Relaxed surfaces of NaSr7Ir4Ta4O24 (P1)

Miller indices refer to the conventional cell with roughly a = 7.9 Å, b = 7.9 Å, c = 7.9 Å, alpha = 90.0°, beta = 90.0°, gamma = 90.5°. A slab's termination, or an adsorbate's site, needn't be the most stable one. Unless it was free, the lattice is the bulk crystal's, which may come from another functional.

A (010) slab (8 Ir, 2 Na, 48 O, 14 Sr and 8 Ta atoms, net moment 3.4 μB), relaxed in r2SCAN with the first 39 atoms held:
80
Lattice="7.9304 0 0 0.0031 7.9244 0 0 0 29.5666" pbc="T T F"
O 4.136 0.169 11.708
O 0.098 3.8 11.706
Sr 5.955 6.003 11.691
O 7.748 0.169 11.767
Sr 1.988 1.969 11.798
O 3.869 3.813 11.767
Sr 1.98 5.905 11.78
O 1.949 7.735 13.544
O 5.928 3.766 13.636
O 4.198 5.935 13.569
O 7.7 5.998 13.58
Ir 3.962 0.023 13.729
Ta 7.902 0.048 13.749
Ir 0.003 3.985 13.724
O 0.257 1.982 13.847
Ta 3.992 3.958 13.751
O 2.015 4.22 13.806
O 5.97 0.235 13.913
O 3.711 2.025 13.864
Na 5.943 2.039 15.684
O 4.041 4.172 15.692
O 7.859 4.19 15.732
Sr 5.944 5.992 15.653
O 0.196 7.782 15.692
O 3.779 7.781 15.74
Sr 1.974 1.961 15.766
Sr 1.987 5.928 15.764
O 4.199 1.996 17.537
O 7.693 2.045 17.538
O 1.953 3.767 17.596
O 5.923 7.686 17.576
Ir 7.926 0.038 17.702
Ta 3.985 0.064 17.682
Ir 3.965 4.003 17.701
Ta 7.906 3.977 17.675
O 5.969 4.253 17.822
O 2.012 0.291 17.852
O 0.235 5.949 17.863
O 3.726 6.017 17.869
O 4.057 4.192 7.718
O 0.245 7.698 7.73
O 7.879 4.182 7.762
Sr 6 5.928 7.835
O 3.72 7.757 7.785
Sr 1.866 1.76 7.923
Sr 2.024 5.854 7.943
Na 5.816 2.383 7.988
O 7.684 1.994 9.54
O 4.169 1.969 9.572
O 1.957 3.69 9.617
O 5.928 7.645 9.601
Ta 3.995 0.026 9.68
Ta 7.925 3.931 9.68
Ir 3.962 3.974 9.705
Ir 0.004 7.906 9.711
O 5.976 4.229 9.821
O 2.006 0.245 9.922
O 0.259 5.902 9.92
O 3.735 5.977 9.918
Sr 5.942 2.031 11.722
O 4.133 0.204 19.625
O 7.752 0.196 19.722
Sr 5.91 2.06 19.735
O 0.114 3.793 19.695
O 3.859 3.86 19.723
Sr 2.008 1.982 19.844
Sr 1.983 6.017 19.821
Sr 5.881 6.068 19.769
O 7.886 6.045 21.532
Ta 7.866 0.084 21.594
Ta 3.935 3.991 21.594
O 5.885 4.009 21.566
Ir 7.91 4.021 21.632
O 1.92 0.032 21.663
O 7.92 1.999 21.746
O 2.004 4.044 21.702
O 3.961 5.964 21.671
Ir 3.939 0.049 21.847
O 3.927 2.06 21.848
O 5.945 0.054 21.856

A (010) slab (8 Ir, 2 Na, 48 O, 14 Sr and 8 Ta atoms, net moment 1.2 μB), relaxed in r2SCAN with the first 39 atoms held:
80
Lattice="7.9304 0 0 0.0031 7.9244 0 0 0 29.5369" pbc="T T F"
O 4.198 5.935 11.686
O 7.7 5.998 11.697
Ir 3.962 0.023 11.846
O 5.928 3.766 11.753
Ir 0.003 3.985 11.841
Ta 7.902 0.048 11.866
Ta 3.992 3.958 11.868
O 2.015 4.22 11.923
O 5.97 0.235 12.03
O 0.257 1.982 11.964
O 3.711 2.025 11.98
Na 5.943 2.039 13.801
O 4.041 4.172 13.809
O 7.859 4.19 13.849
Sr 5.944 5.992 13.77
O 0.196 7.782 13.809
Sr 1.974 1.961 13.883
Sr 1.987 5.928 13.881
O 3.779 7.781 13.857
O 4.199 1.996 15.653
O 7.693 2.045 15.655
O 1.953 3.767 15.713
O 5.923 7.686 15.693
Ir 7.926 0.038 15.819
Ta 3.985 0.064 15.799
Ir 3.965 4.003 15.818
Ta 7.906 3.977 15.792
O 5.969 4.253 15.939
O 2.012 0.291 15.969
O 0.235 5.949 15.98
O 3.726 6.017 15.985
O 4.133 0.21 17.779
O 7.745 0.21 17.837
Sr 5.94 2.074 17.759
O 0.095 3.84 17.776
O 3.866 3.854 17.838
Sr 5.952 6.044 17.761
Sr 1.985 2.01 17.868
Sr 1.977 5.946 17.851
O 3.986 1.95 7.782
O 7.921 2.013 7.788
O 1.96 3.956 7.802
O 5.919 7.889 7.765
Ir 3.973 3.967 7.883
Ir 0.009 7.921 7.898
O 2.031 0.01 8.031
Ta 4 0.032 7.99
Ta 0.042 3.931 7.98
O 6.003 3.991 7.969
O 0.034 5.899 7.999
O 3.953 5.991 8
Sr 5.942 2.035 9.745
Sr 5.969 5.97 9.727
O 4.157 0.167 9.844
O 7.701 0.184 9.836
Sr 1.985 1.936 9.816
O 0.122 3.806 9.838
O 3.841 3.802 9.832
Sr 2.004 5.899 9.795
O 1.938 7.736 11.6
O 1.945 7.757 19.618
O 4.196 5.967 19.654
O 7.672 6.043 19.682
Ir 3.954 0.049 19.842
O 5.923 3.82 19.753
Ir 0.003 4.033 19.837
O 2.002 4.25 19.833
Ta 7.891 0.088 19.869
O 3.713 2.053 19.939
Ta 3.974 3.991 19.87
O 5.963 0.288 20.035
O 0.279 2.027 19.957
Na 6.188 2.265 21.498
Sr 5.893 6.025 21.611
Sr 2.067 1.835 21.722
Sr 1.942 5.964 21.654
O 3.955 4.205 21.781
O 7.872 4.221 21.823
O 0.237 7.842 21.778
O 3.718 7.775 21.834

A (001) slab (8 Ir, 2 Na, 48 O, 14 Sr and 8 Ta atoms, net moment 1.3 μB), relaxed in r2SCAN with the first 40 atoms held:
80
Lattice="7.9244 0 0 0.041 7.9535 0 0 0 29.5368" pbc="T T F"
O 5.939 3.84 11.647
O 0.182 1.964 11.713
O 1.988 7.789 11.662
O 4.151 5.937 11.803
Ir 3.961 0.003 11.902
Ta 7.9 0.022 11.923
Ta 4.005 3.953 11.927
Ir 7.941 3.975 11.899
O 3.792 2.012 11.977
O 5.968 0.168 12.137
O 2.029 4.135 12.132
O 7.795 5.996 12.072
O 0.277 0.129 13.858
Na 5.924 2.021 13.88
Sr 1.971 2.051 13.879
O 7.728 3.792 13.906
O 4.197 4.069 13.863
Sr 1.96 6.014 13.888
Sr 5.93 6.016 13.878
O 3.751 7.836 13.906
O 5.917 0.167 15.63
O 1.965 4.126 15.634
O 7.793 5.938 15.684
Ta 3.985 0.03 15.843
O 3.772 1.973 15.795
Ta 7.914 3.956 15.839
Ir 0 0.004 15.864
Ir 3.977 3.981 15.868
O 4.163 6 15.962
O 0.181 2.014 16.061
O 5.98 3.859 16.123
O 2.054 7.796 16.101
O 4.194 0.11 17.82
Sr 6 1.94 17.84
O 0.226 4.162 17.813
Sr 2.056 5.926 17.844
Sr 2.033 1.942 17.853
O 3.741 3.9 17.881
Sr 5.992 5.908 17.853
O 7.711 7.808 17.88
O 1.999 3.949 7.803
O 5.985 7.935 7.796
O 4.009 1.939 7.903
O 0.067 5.92 7.858
Ta 4.045 0.006 8.05
Ir 4.015 3.961 7.959
O 4.025 5.996 8.035
Ir 0.074 7.94 7.968
O 0.042 2.023 8.085
Ta 0.098 3.998 8.052
O 6.043 3.966 8.095
O 2.104 7.947 8.104
Sr 2.027 1.956 9.832
Sr 6.004 1.977 9.824
Sr 5.984 5.909 9.842
Sr 2.066 5.968 9.826
O 4.219 0.088 9.904
O 3.735 3.89 9.899
O 0.256 4.14 9.904
O 7.705 7.792 9.904
O 1.981 7.728 19.616
O 0.238 1.963 19.73
O 5.932 3.799 19.696
O 4.195 5.946 19.702
Ir 3.948 0.003 19.881
Ta 7.884 0.011 19.904
Ir 0.025 3.994 19.873
Ta 3.979 3.955 19.905
O 3.737 2.019 19.973
O 2.015 4.191 19.977
O 7.712 6.001 19.99
O 5.955 0.23 20.106
Na 6.145 2.232 21.53
Sr 1.913 1.976 21.699
Sr 1.963 6.01 21.682
Sr 5.808 6.037 21.683
O 0.292 0.051 21.807
O 4.048 4.2 21.812
O 7.917 3.907 21.868
O 3.748 7.748 21.859

A (100) slab (8 Ir, 2 Na, 48 O, 14 Sr and 8 Ta atoms, net moment 3.4 μB), relaxed in r2SCAN with the first 38 atoms held:
80
Lattice="7.9304 0 0 -0.003 7.9536 0 0 0 29.5443" pbc="T T F"
O 0.235 0.15 11.74
O 3.726 0.156 11.672
O 4.194 3.81 11.732
O 7.696 3.821 11.669
Sr 5.941 5.894 11.685
Sr 1.984 6.005 11.75
Sr 1.977 2.021 11.752
O 5.969 0.101 13.436
O 2.012 4.038 13.448
O 4.038 5.924 13.506
O 7.856 5.964 13.488
Ir 0 3.955 13.682
Ta 3.989 3.981 13.709
Ir 3.962 7.932 13.685
Ta 7.903 7.906 13.711
O 3.866 1.997 13.845
O 0.095 1.935 13.858
O 5.925 3.865 13.901
O 1.95 7.826 13.92
Sr 5.94 1.909 15.624
O 3.708 4.084 15.643
Na 5.94 5.905 15.639
O 7.69 7.759 15.642
Sr 1.985 2.018 15.689
O 0.254 4.067 15.686
Sr 1.97 5.987 15.717
O 4.196 7.757 15.691
O 2.011 0.11 17.397
O 5.967 4.124 17.433
O 4.133 1.919 17.488
O 7.745 1.978 17.488
Ir 3.959 3.939 17.645
Ta 7.899 3.96 17.619
Ta 3.982 7.892 17.624
Ir 7.923 7.912 17.65
O 0.19 5.901 17.82
O 3.773 5.949 17.821
O 1.943 3.753 17.855
O 7.824 0.004 7.675
O 3.639 3.983 7.714
O 4.103 7.925 7.734
Sr 5.985 1.821 7.843
O 0.305 3.981 7.752
Sr 1.995 2.088 7.901
Sr 1.984 5.959 7.884
Na 6.057 6.198 8.001
O 2.007 0.198 9.524
O 5.955 4.189 9.463
O 4.181 1.966 9.596
O 7.719 2.019 9.613
Ta 7.889 3.997 9.647
Ir 0.013 0.014 9.686
Ir 3.954 3.973 9.671
Ta 3.961 7.941 9.657
O 0.219 5.939 9.801
O 3.726 5.996 9.811
O 1.956 3.763 9.945
O 5.918 7.792 9.9
Sr 5.948 1.926 11.68
O 5.91 7.788 17.977
O 3.667 0.13 19.631
O 7.697 3.783 19.557
O 0.23 0.085 19.664
Sr 5.983 1.901 19.699
O 4.185 3.802 19.661
Sr 6.015 5.837 19.717
Sr 1.944 2.023 19.773
Sr 1.987 5.903 19.771
O 6.019 7.901 21.438
Ta 4.037 3.897 21.53
O 4.01 5.864 21.477
Ta 0.057 7.925 21.531
O 2.046 3.942 21.582
O 0.01 5.947 21.609
Ir 3.988 7.896 21.557
O 3.988 1.973 21.651
O 1.966 7.877 21.729
O 0.029 1.912 21.762
Ir 0.024 3.931 21.778
O 5.949 3.93 21.823
